Relaxed structures from a DFT study of the fcc Cu(111) / FeB-type HfSi(010) junction

They can include metastable forms and reference structures, such as a clean host or a free molecule. Learned potentials proposed many of the starting structures, and made any amorphous part.

The stack (60 Cu, 20 Hf and 20 Si atoms), relaxed in r2SCAN under constraints:
100
Lattice="5.1415 0 0 0 13.4365 0 0 0 31" pbc="T T F"
Cu 0 1.528 6.5
Cu 2.571 1.528 6.5
Cu 1.285 3.767 6.5
Cu 3.856 3.767 6.5
Cu 0 6.007 6.5
Cu 2.571 6.007 6.5
Cu 1.285 8.246 6.5
Cu 3.856 8.246 6.5
Cu 0 10.485 6.5
Cu 2.571 10.485 6.5
Cu 1.285 12.725 6.5
Cu 3.856 12.725 6.5
Cu 1.285 0.774 8.535
Cu 3.856 0.774 8.535
Cu 0 3.014 8.535
Cu 2.571 3.014 8.535
Cu 1.285 5.253 8.535
Cu 3.856 5.253 8.535
Cu 0 7.493 8.535
Cu 2.571 7.493 8.535
Cu 1.285 9.732 8.535
Cu 3.856 9.732 8.535
Cu 0 11.971 8.535
Cu 2.571 11.971 8.535
Cu 2.513 0.021 10.545
Cu 5.088 0.006 10.543
Cu 1.221 2.273 10.531
Cu 1.325 6.731 10.538
Cu 3.793 2.274 10.582
Cu 2.57 4.501 10.582
Cu 5.11 4.485 10.57
Cu 3.901 6.766 10.556
Cu 0.039 8.999 10.581
Cu 2.63 8.994 10.566
Cu 1.29 11.21 10.599
Cu 3.854 11.209 10.593
Cu 2.393 1.529 12.543
Cu 5.045 1.492 12.537
Cu 0.109 5.94 12.542
Cu 1.414 8.223 12.529
Cu 1.292 3.744 12.573
Cu 2.706 6.011 12.573
Cu 3.983 8.265 12.639
Cu 1.14 12.709 12.599
Cu 3.687 12.712 12.575
Cu 2.57 10.421 12.694
Cu 5.099 10.505 12.687
Cu 3.824 3.703 12.761
Cu 3.645 0.909 14.448
Cu 0.285 7.345 14.473
Cu 0.283 2.872 14.607
Cu 1.631 5.145 14.587
Cu 2.802 7.463 14.628
Cu 2.215 11.88 14.632
Cu 1.132 0.64 14.663
Cu 4.235 5.267 14.703
Cu 1.062 9.589 14.658
Cu 4.768 12.055 14.719
Cu 3.622 9.786 15.283
Cu 3.103 3.17 15.467
Si 1.916 1.662 16.704
Si 3.073 5.202 16.721
Si 2.003 8.471 16.682
Si 3.306 11.819 16.73
Hf 4.521 0.843 16.894
Hf 0.568 4.191 16.888
Hf 4.549 7.553 16.914
Hf 0.753 10.945 16.924
Si 0.612 2.293 18.735
Hf 3.211 3.209 18.694
Si 4.562 5.649 18.742
Hf 1.949 6.579 18.728
Si 0.655 9.022 18.739
Hf 3.282 9.917 18.709
Si 4.627 12.377 18.748
Hf 2.004 13.289 18.733
Si 2.034 1.752 20.64
Si 3.171 5.097 20.636
Si 2.042 8.471 20.643
Si 3.203 11.813 20.638
Hf 4.558 0.835 20.657
Hf 0.647 4.19 20.658
Hf 4.563 7.551 20.653
Hf 0.677 10.913 20.67
Si 0.615 2.306 22.559
Hf 3.241 3.205 22.559
Si 4.616 5.665 22.559
Hf 1.989 6.564 22.559
Si 0.615 9.025 22.559
Hf 3.241 9.923 22.559
Si 4.616 12.384 22.559
Hf 1.989 13.282 22.559
Hf 4.56 0.84 24.474
Si 2.045 1.739 24.474
Hf 0.671 4.2 24.474
Si 3.185 5.098 24.474
Hf 4.56 7.559 24.474
Si 2.045 8.457 24.474
Hf 0.671 10.918 24.474
Si 3.185 11.816 24.474

The stack (60 Cu, 20 Hf and 20 Si atoms), relaxed in r2SCAN under constraints:
100
Lattice="5.1415 0 0 0 13.4365 0 0 0 31" pbc="T T F"
Cu 0 1.528 6.5
Cu 2.571 1.528 6.5
Cu 1.285 3.767 6.5
Cu 3.856 3.767 6.5
Cu 0 6.007 6.5
Cu 2.571 6.007 6.5
Cu 1.285 8.246 6.5
Cu 3.856 8.246 6.5
Cu 0 10.485 6.5
Cu 2.571 10.485 6.5
Cu 1.285 12.725 6.5
Cu 3.856 12.725 6.5
Cu 1.285 0.774 8.535
Cu 3.856 0.774 8.535
Cu 0 3.014 8.535
Cu 2.571 3.014 8.535
Cu 1.285 5.253 8.535
Cu 3.856 5.253 8.535
Cu 0 7.493 8.535
Cu 2.571 7.493 8.535
Cu 1.285 9.732 8.535
Cu 3.856 9.732 8.535
Cu 0 11.971 8.535
Cu 2.571 11.971 8.535
Cu 0.006 9.008 10.536
Cu 2.568 8.959 10.521
Cu 3.856 11.229 10.534
Cu 2.554 0.017 10.582
Cu 5.134 0.019 10.587
Cu 1.27 2.258 10.561
Cu 3.839 2.269 10.575
Cu 2.568 4.52 10.567
Cu 5.139 4.507 10.601
Cu 1.27 6.745 10.579
Cu 3.874 6.735 10.577
Cu 1.27 11.243 10.554
Cu 3.888 8.296 12.547
Cu 2.56 10.461 12.481
Cu 2.538 1.449 12.599
Cu 5.1 1.486 12.599
Cu 1.326 3.738 12.578
Cu 3.829 3.787 12.636
Cu 2.573 6.07 12.585
Cu 1.269 8.31 12.57
Cu 5.13 10.539 12.595
Cu 3.836 12.644 12.598
Cu 0.033 5.967 12.732
Cu 1.256 12.673 12.712
Cu 0.113 2.992 14.515
Cu 3.881 0.475 14.62
Cu 2.273 4.86 14.644
Cu 3.765 6.981 14.583
Cu 2.589 9.183 14.57
Cu 5.069 9.28 14.617
Cu 2.612 11.632 14.62
Cu 1.275 0.683 14.731
Cu 2.797 2.607 14.675
Cu 1.218 7.148 14.7
Cu 0.125 11.844 15.287
Cu 0.018 5.185 15.65
Si 3.839 10.426 16.552
Si 5.087 0.441 16.72
Si 3.792 3.662 16.652
Si 5.038 7.274 16.694
Hf 1.244 2.866 16.918
Hf 2.537 6.236 16.917
Hf 1.285 9.634 16.902
Hf 2.55 12.97 16.888
Si 1.327 0.96 18.74
Hf 3.85 1.882 18.727
Si 2.497 4.327 18.731
Hf 5.104 5.247 18.694
Si 1.32 7.701 18.724
Hf 3.843 8.631 18.705
Si 2.519 11.071 18.722
Hf 5.12 11.948 18.673
Si 5.058 0.405 20.624
Hf 1.284 2.869 20.644
Si 3.905 3.788 20.629
Hf 2.527 6.233 20.647
Si 5.052 7.14 20.619
Hf 1.289 9.595 20.638
Si 3.907 10.511 20.625
Hf 2.531 12.947 20.659
Si 1.34 0.985 22.546
Hf 3.855 1.884 22.546
Si 2.481 4.345 22.546
Hf 5.108 5.243 22.546
Si 1.34 7.704 22.546
Hf 3.855 8.602 22.546
Si 2.481 11.063 22.546
Hf 5.108 11.961 22.546
Si 5.052 0.418 24.46
Hf 1.284 2.879 24.46
Si 3.911 3.777 24.46
Hf 2.537 6.238 24.46
Si 5.052 7.136 24.46
Hf 1.284 9.597 24.46
Si 3.911 10.495 24.46
Hf 2.537 12.956 24.46

The stack (60 Cu, 20 Hf and 20 Si atoms), relaxed in r2SCAN under constraints:
100
Lattice="5.1415 0 0 0 13.4365 0 0 0 31" pbc="T T F"
Cu 0 1.528 6.5
Cu 2.571 1.528 6.5
Cu 1.285 3.767 6.5
Cu 3.856 3.767 6.5
Cu 0 6.007 6.5
Cu 2.571 6.007 6.5
Cu 1.285 8.246 6.5
Cu 3.856 8.246 6.5
Cu 0 10.485 6.5
Cu 2.571 10.485 6.5
Cu 1.285 12.725 6.5
Cu 3.856 12.725 6.5
Cu 1.285 0.774 8.535
Cu 3.856 0.774 8.535
Cu 0 3.014 8.535
Cu 2.571 3.014 8.535
Cu 1.285 5.253 8.535
Cu 3.856 5.253 8.535
Cu 0 7.493 8.535
Cu 2.571 7.493 8.535
Cu 1.285 9.732 8.535
Cu 3.856 9.732 8.535
Cu 0 11.971 8.535
Cu 2.571 11.971 8.535
Cu 1.252 6.758 10.55
Cu 5.077 8.954 10.547
Cu 0.013 0.036 10.581
Cu 2.601 0.028 10.553
Cu 1.343 2.251 10.592
Cu 3.927 2.255 10.559
Cu 0.075 4.491 10.567
Cu 2.626 4.479 10.566
Cu 3.825 6.733 10.556
Cu 2.503 8.98 10.592
Cu 1.21 11.216 10.566
Cu 3.782 11.215 10.56
Cu 2.443 5.982 12.528
Cu 4.967 10.368 12.532
Cu 2.772 1.493 12.599
Cu 4.023 3.715 12.573
Cu 5.08 5.985 12.57
Cu 3.694 8.191 12.618
Cu 2.386 10.464 12.633
Cu 1.372 12.747 12.558
Cu 3.947 12.669 12.606
Cu 0.162 1.532 12.701
Cu 1.443 3.68 12.661
Cu 1.113 8.245 12.657
Cu 0.421 11.611 14.445
Cu 3.581 5.198 14.472
Cu 1.779 0.664 14.627
Cu 2.975 2.901 14.649
Cu 1.046 5.109 14.617
Cu 2.272 7.373 14.61
Cu 3.665 9.673 14.613
Cu 4.394 0.457 14.744
Cu 4.798 7.29 14.695
Cu 2.872 11.932 14.671
Cu 0.404 2.729 15.312
Cu 0.823 9.349 15.496
Si 1.977 4.069 16.642
Si 0.681 0.69 16.732
Si 0.869 7.308 16.706
Si 2.051 10.863 16.682
Hf 3.23 1.573 16.922
Hf 4.557 4.957 16.907
Hf 3.376 8.331 16.892
Hf 4.591 11.672 16.883
Si 4.488 0.138 18.743
Hf 0.69 2.604 18.698
Si 3.31 3.495 18.731
Hf 2.011 5.937 18.715
Si 4.539 6.868 18.732
Hf 0.754 9.309 18.687
Si 3.355 10.228 18.729
Hf 1.968 12.664 18.727
Si 0.768 0.707 20.63
Si 1.926 4.047 20.634
Hf 4.546 4.966 20.645
Si 0.794 7.42 20.627
Si 1.934 10.765 20.633
Hf 3.294 1.606 20.662
Hf 3.318 8.327 20.651
Hf 4.552 11.682 20.652
Si 4.494 0.134 22.552
Hf 0.726 2.595 22.552
Si 3.353 3.493 22.552
Hf 1.979 5.954 22.552
Si 4.494 6.852 22.552
Hf 0.726 9.313 22.552
Si 3.353 10.212 22.552
Hf 1.979 12.672 22.552
Si 0.783 0.702 24.466
Hf 3.297 1.6 24.466
Si 1.923 4.061 24.466
Hf 4.55 4.959 24.466
Si 0.783 7.42 24.466
Hf 3.297 8.318 24.466
Si 1.923 10.779 24.466
Hf 4.55 11.677 24.466

The stack (59 Cu, 20 Hf and 20 Si atoms), relaxed in r2SCAN under constraints:
99
Lattice="5.1415 0 0 0 13.4365 0 0 0 31" pbc="T T F"
Cu 0 1.528 6.5
Cu 2.571 1.528 6.5
Cu 1.285 3.767 6.5
Cu 3.856 3.767 6.5
Cu 0 6.007 6.5
Cu 2.571 6.007 6.5
Cu 1.285 8.246 6.5
Cu 3.856 8.246 6.5
Cu 0 10.485 6.5
Cu 2.571 10.485 6.5
Cu 1.285 12.725 6.5
Cu 3.856 12.725 6.5
Cu 1.285 0.774 8.535
Cu 3.856 0.774 8.535
Cu 0 3.014 8.535
Cu 2.571 3.014 8.535
Cu 1.285 5.253 8.535
Cu 3.856 5.253 8.535
Cu 0 7.493 8.535
Cu 2.571 7.493 8.535
Cu 1.285 9.732 8.535
Cu 3.856 9.732 8.535
Cu 0 11.971 8.535
Cu 2.571 11.971 8.535
Cu 1.279 2.234 10.546
Cu 2.58 4.498 10.515
Cu 5.108 4.496 10.515
Cu 0.014 0.009 10.581
Cu 2.555 0.019 10.596
Cu 3.834 2.234 10.562
Cu 1.282 6.756 10.554
Cu 3.838 6.775 10.554
Cu 0.002 8.97 10.572
Cu 2.574 9.016 10.609
Cu 1.321 11.222 10.599
Cu 3.856 11.216 10.581
Cu 1.265 3.777 12.447
Cu 2.572 5.937 12.533
Cu 5.102 5.957 12.51
Cu 5.12 1.569 12.594
Cu 3.828 3.677 12.585
Cu 1.313 8.229 12.631
Cu 0.041 10.437 12.553
Cu 3.851 12.758 12.581
Cu 2.528 1.532 12.683
Cu 3.851 8.258 12.662
Cu 1.266 12.647 12.715
Cu 2.639 10.498 12.801
Cu 3.871 5.013 14.542
Cu 1.207 5.107 14.513
Cu 5.137 7.302 14.537
Cu 0.103 0.312 14.603
Cu 1.24 2.663 14.57
Cu 2.534 7.162 14.612
Cu 4.347 11.485 14.571
Cu 2.616 0.056 14.666
Cu 1.16 9.707 14.666
Cu 3.738 2.419 15.208
Cu 3.632 9.228 15.314
Si 5.127 3.88 16.461
Si 3.899 0.393 16.603
Si 3.869 7.118 16.592
Si 5.068 10.543 16.642
Hf 2.471 11.441 16.675
Hf 1.295 1.334 16.805
Hf 2.54 4.679 16.812
Hf 1.252 8.086 16.816
Hf 3.829 2.337 18.556
Si 1.29 3.237 18.618
Hf 5.092 5.684 18.592
Si 2.47 6.608 18.619
Hf 3.812 9.066 18.593
Si 1.303 9.989 18.63
Hf 5.097 12.411 18.609
Si 2.487 13.304 18.617
Si 3.884 0.452 20.51
Hf 1.271 1.348 20.542
Si 5.031 3.79 20.513
Hf 2.509 4.708 20.531
Si 3.883 7.162 20.513
Hf 1.264 8.072 20.542
Si 5.028 10.516 20.522
Hf 2.51 11.432 20.543
Hf 3.83 2.339 22.437
Si 1.315 3.238 22.437
Hf 5.083 5.698 22.437
Si 2.456 6.597 22.437
Hf 3.83 9.057 22.437
Si 1.315 9.956 22.437
Hf 5.083 12.417 22.437
Si 2.456 13.315 22.437
Si 3.886 0.446 24.351
Hf 1.259 1.344 24.351
Si 5.027 3.805 24.351
Hf 2.512 4.704 24.351
Si 3.886 7.164 24.351
Hf 1.259 8.063 24.351
Si 5.027 10.523 24.351
Hf 2.512 11.422 24.351

The stack (58 Cu, 20 Hf and 20 Si atoms), relaxed in r2SCAN under constraints:
98
Lattice="5.1415 0 0 0 13.4365 0 0 0 31" pbc="T T F"
Cu 0 1.528 6.5
Cu 2.571 1.528 6.5
Cu 1.285 3.767 6.5
Cu 3.856 3.767 6.5
Cu 0 6.007 6.5
Cu 2.571 6.007 6.5
Cu 1.285 8.246 6.5
Cu 3.856 8.246 6.5
Cu 0 10.485 6.5
Cu 2.571 10.485 6.5
Cu 1.285 12.725 6.5
Cu 3.856 12.725 6.5
Cu 1.285 0.774 8.535
Cu 3.856 0.774 8.535
Cu 0 3.014 8.535
Cu 2.571 3.014 8.535
Cu 1.285 5.253 8.535
Cu 3.856 5.253 8.535
Cu 0 7.493 8.535
Cu 2.571 7.493 8.535
Cu 1.285 9.732 8.535
Cu 3.856 9.732 8.535
Cu 0 11.971 8.535
Cu 2.571 11.971 8.535
Cu 3.843 2.242 10.545
Cu 0.099 4.505 10.497
Cu 2.683 4.548 10.537
Cu 1.337 6.701 10.534
Cu 3.745 11.229 10.532
Cu 1.193 11.255 10.53
Cu 1.317 2.276 10.557
Cu 2.582 8.944 10.554
Cu 0.01 8.985 10.614
Cu 5.061 13.395 10.584
Cu 2.485 0.032 10.663
Cu 3.878 6.754 10.699
Cu 0.053 1.436 12.445
Cu 4.127 3.745 12.469
Cu 1.563 3.851 12.51
Cu 1.366 8.007 12.546
Cu 2.296 10.451 12.471
Cu 4.935 10.633 12.532
Cu 0.158 5.89 12.566
Cu 3.838 8.365 12.738
Cu 3.652 12.647 12.731
Cu 2.645 1.552 12.765
Cu 1.169 12.727 12.865
Cu 2.834 5.943 13.231
Cu 0.436 2.779 14.32
Cu 0.764 9.427 14.278
Cu 3.092 3.543 14.525
Cu 3.425 10.386 14.527
Cu 4.552 0.478 14.565
Cu 4.785 7.156 14.552
Cu 0.961 5.019 14.826
Cu 2.344 7.764 15.03
Cu 0.466 11.564 15.118
Cu 2.144 1.147 15.186
Si 1.942 9.916 16.346
Si 1.829 3.233 16.419
Hf 3.352 5.609 16.447
Si 0.787 6.597 16.506
Hf 3.238 12.374 16.512
Si 0.679 13.348 16.5
Hf 4.444 2.281 16.623
Hf 4.54 9 16.581
Si 4.461 0.365 18.443
Hf 1.956 1.311 18.407
Si 3.294 3.783 18.427
Hf 0.688 4.661 18.417
Si 4.491 7.086 18.42
Hf 1.995 8.03 18.379
Si 3.316 10.486 18.407
Hf 0.696 11.372 18.378
Hf 4.52 2.289 20.343
Si 1.901 3.202 20.329
Hf 3.282 5.649 20.35
Si 0.764 6.567 20.323
Hf 4.526 9.008 20.336
Si 1.907 9.919 20.313
Si 0.753 13.269 20.326
Hf 3.273 12.358 20.352
Si 4.472 0.401 22.243
Hf 1.957 1.3 22.243
Si 3.332 3.761 22.243
Hf 0.705 4.659 22.243
Si 4.472 7.12 22.243
Hf 1.957 8.018 22.243
Si 3.332 10.479 22.243
Hf 0.705 11.377 22.243
Hf 4.528 2.295 24.158
Si 1.901 3.193 24.158
Hf 3.275 5.654 24.158
Si 0.761 6.552 24.158
Hf 4.528 9.013 24.158
Si 1.901 9.911 24.158
Hf 3.275 12.372 24.158
Si 0.761 13.27 24.158

The stack (56 Cu, 20 Hf and 20 Si atoms), relaxed in r2SCAN under constraints:
96
Lattice="5.1415 0 0 0 13.4365 0 0 0 31" pbc="T T F"
Cu 0 1.528 6.5
Cu 2.571 1.528 6.5
Cu 1.285 3.767 6.5
Cu 3.856 3.767 6.5
Cu 0 6.007 6.5
Cu 2.571 6.007 6.5
Cu 1.285 8.246 6.5
Cu 3.856 8.246 6.5
Cu 0 10.485 6.5
Cu 2.571 10.485 6.5
Cu 1.285 12.725 6.5
Cu 3.856 12.725 6.5
Cu 1.285 0.774 8.535
Cu 3.856 0.774 8.535
Cu 0 3.014 8.535
Cu 2.571 3.014 8.535
Cu 1.285 5.253 8.535
Cu 3.856 5.253 8.535
Cu 0 7.493 8.535
Cu 2.571 7.493 8.535
Cu 1.285 9.732 8.535
Cu 3.856 9.732 8.535
Cu 0 11.971 8.535
Cu 2.571 11.971 8.535
Cu 0.113 4.483 10.478
Cu 2.522 8.942 10.532
Cu 3.748 11.185 10.529
Cu 1.138 11.273 10.53
Cu 1.35 2.238 10.553
Cu 3.903 2.251 10.554
Cu 2.662 4.538 10.571
Cu 1.365 6.742 10.587
Cu 5.097 8.968 10.581
Cu 2.487 13.433 10.614
Cu 5.049 0.019 10.688
Cu 3.909 6.723 10.655
Cu 2.174 10.397 12.42
Cu 1.505 3.716 12.531
Cu 4.142 3.762 12.463
Cu 0.23 5.827 12.519
Cu 2.842 1.455 12.645
Cu 4.912 10.409 12.597
Cu 3.563 12.428 12.635
Cu 0.261 1.608 12.656
Cu 1.041 8.165 12.668
Cu 3.585 8.277 12.657
Cu 1.111 12.688 12.859
Cu 2.708 5.894 12.992
Cu 4.425 0.277 14.355
Cu 2.994 3.439 14.376
Cu 4.539 6.955 14.361
Cu 3.306 10.238 14.385
Cu 0.342 4.365 14.743
Cu 1.961 1.018 14.87
Cu 2.134 7.708 14.87
Cu 0.484 11.14 14.87
Si 1.879 9.72 16.143
Si 1.774 3.015 16.206
Hf 3.19 5.424 16.213
Si 0.652 6.341 16.16
Hf 3.152 12.183 16.23
Si 0.593 13.101 16.166
Hf 4.394 2.104 16.266
Hf 4.486 8.811 16.275
Si 4.378 0.191 18.126
Hf 1.865 1.093 18.106
Si 3.195 3.556 18.134
Hf 0.57 4.457 18.109
Si 4.398 6.899 18.114
Hf 1.893 7.815 18.087
Si 3.226 10.277 18.117
Hf 0.597 11.18 18.086
Hf 4.418 2.085 20.047
Si 1.797 2.997 20.029
Hf 3.178 5.447 20.044
Si 0.658 6.361 20.023
Hf 4.427 8.804 20.039
Si 1.807 9.716 20.017
Hf 3.175 12.164 20.043
Si 0.65 13.072 20.025
Si 4.371 0.2 21.942
Hf 1.856 1.098 21.942
Si 3.231 3.559 21.942
Hf 0.604 4.458 21.942
Si 4.371 6.918 21.942
Hf 1.856 7.817 21.942
Si 3.231 10.277 21.942
Hf 0.604 11.176 21.942
Hf 4.427 2.093 23.856
Si 1.8 2.992 23.856
Hf 3.174 5.452 23.856
Si 0.66 6.351 23.856
Hf 4.427 8.812 23.856
Si 1.8 9.71 23.856
Hf 3.174 12.171 23.856
Si 0.66 13.069 23.856

One of the parted halves (60 Cu atoms), relaxed in r2SCAN with the first 24 atoms held:
60
Lattice="5.1415 0 0 0 13.4365 0 0 0 31" pbc="T T F"
Cu 0 1.528 6.5
Cu 2.571 1.528 6.5
Cu 1.285 3.767 6.5
Cu 3.856 3.767 6.5
Cu 0 6.007 6.5
Cu 2.571 6.007 6.5
Cu 1.285 8.246 6.5
Cu 3.856 8.246 6.5
Cu 0 10.485 6.5
Cu 2.571 10.485 6.5
Cu 1.285 12.725 6.5
Cu 3.856 12.725 6.5
Cu 1.285 0.774 8.535
Cu 3.856 0.774 8.535
Cu 0 3.014 8.535
Cu 2.571 3.014 8.535
Cu 1.285 5.253 8.535
Cu 3.856 5.253 8.535
Cu 0 7.493 8.535
Cu 2.571 7.493 8.535
Cu 1.285 9.732 8.535
Cu 3.856 9.732 8.535
Cu 0 11.971 8.535
Cu 2.571 11.971 8.535
Cu 2.571 0.021 10.566
Cu 5.141 0.021 10.566
Cu 1.286 2.26 10.566
Cu 3.857 2.261 10.566
Cu 0.001 4.5 10.566
Cu 2.571 4.5 10.566
Cu 1.285 6.739 10.567
Cu 3.856 6.739 10.566
Cu 0 8.979 10.567
Cu 2.57 8.979 10.567
Cu 1.285 11.218 10.566
Cu 3.855 11.218 10.566
Cu 0.001 1.507 12.599
Cu 2.572 1.507 12.599
Cu 1.286 3.746 12.599
Cu 3.857 3.747 12.599
Cu 0 5.986 12.598
Cu 2.571 5.986 12.599
Cu 1.285 8.226 12.599
Cu 3.855 8.225 12.599
Cu 0 10.465 12.599
Cu 2.57 10.465 12.598
Cu 1.286 12.704 12.599
Cu 3.856 12.705 12.599
Cu 1.292 0.75 14.609
Cu 3.863 0.75 14.609
Cu 0.006 2.989 14.609
Cu 2.577 2.989 14.609
Cu 1.291 5.229 14.608
Cu 3.862 5.23 14.608
Cu 0.005 7.469 14.609
Cu 2.576 7.469 14.609
Cu 1.291 9.709 14.609
Cu 3.862 9.708 14.608
Cu 0.007 11.948 14.609
Cu 2.578 11.948 14.608

One of the parted halves (20 Hf and 20 Si atoms), relaxed in r2SCAN with the first 16 atoms held:
40
Lattice="5.1415 0 0 0 13.4365 0 0 0 31" pbc="T T F"
Si 0.615 2.306 22.559
Hf 3.241 3.205 22.559
Si 4.616 5.665 22.559
Hf 1.989 6.564 22.559
Si 0.615 9.025 22.559
Hf 3.241 9.923 22.559
Si 4.616 12.384 22.559
Hf 1.989 13.282 22.559
Hf 4.56 0.84 24.474
Si 2.045 1.739 24.474
Hf 0.671 4.2 24.474
Si 3.185 5.098 24.474
Hf 4.56 7.559 24.474
Si 2.045 8.457 24.474
Hf 0.671 10.918 24.474
Si 3.185 11.816 24.474
Si 1.91 1.767 16.764
Si 3.317 5.125 16.762
Si 1.909 8.485 16.763
Si 3.317 11.843 16.762
Hf 4.511 0.851 16.989
Hf 0.717 4.213 16.987
Hf 4.511 7.57 16.988
Hf 0.716 10.931 16.986
Hf 3.275 3.203 18.704
Hf 1.955 6.562 18.704
Hf 3.274 9.922 18.705
Hf 1.955 13.28 18.704
Si 0.637 2.304 18.765
Si 4.593 5.662 18.765
Si 0.636 9.022 18.764
Si 4.592 12.38 18.766
Si 2.043 1.739 20.645
Si 3.185 5.098 20.645
Si 2.043 8.458 20.645
Si 3.184 11.817 20.645
Hf 4.561 0.834 20.656
Hf 0.668 4.194 20.656
Hf 4.562 7.552 20.656
Hf 0.667 10.912 20.657
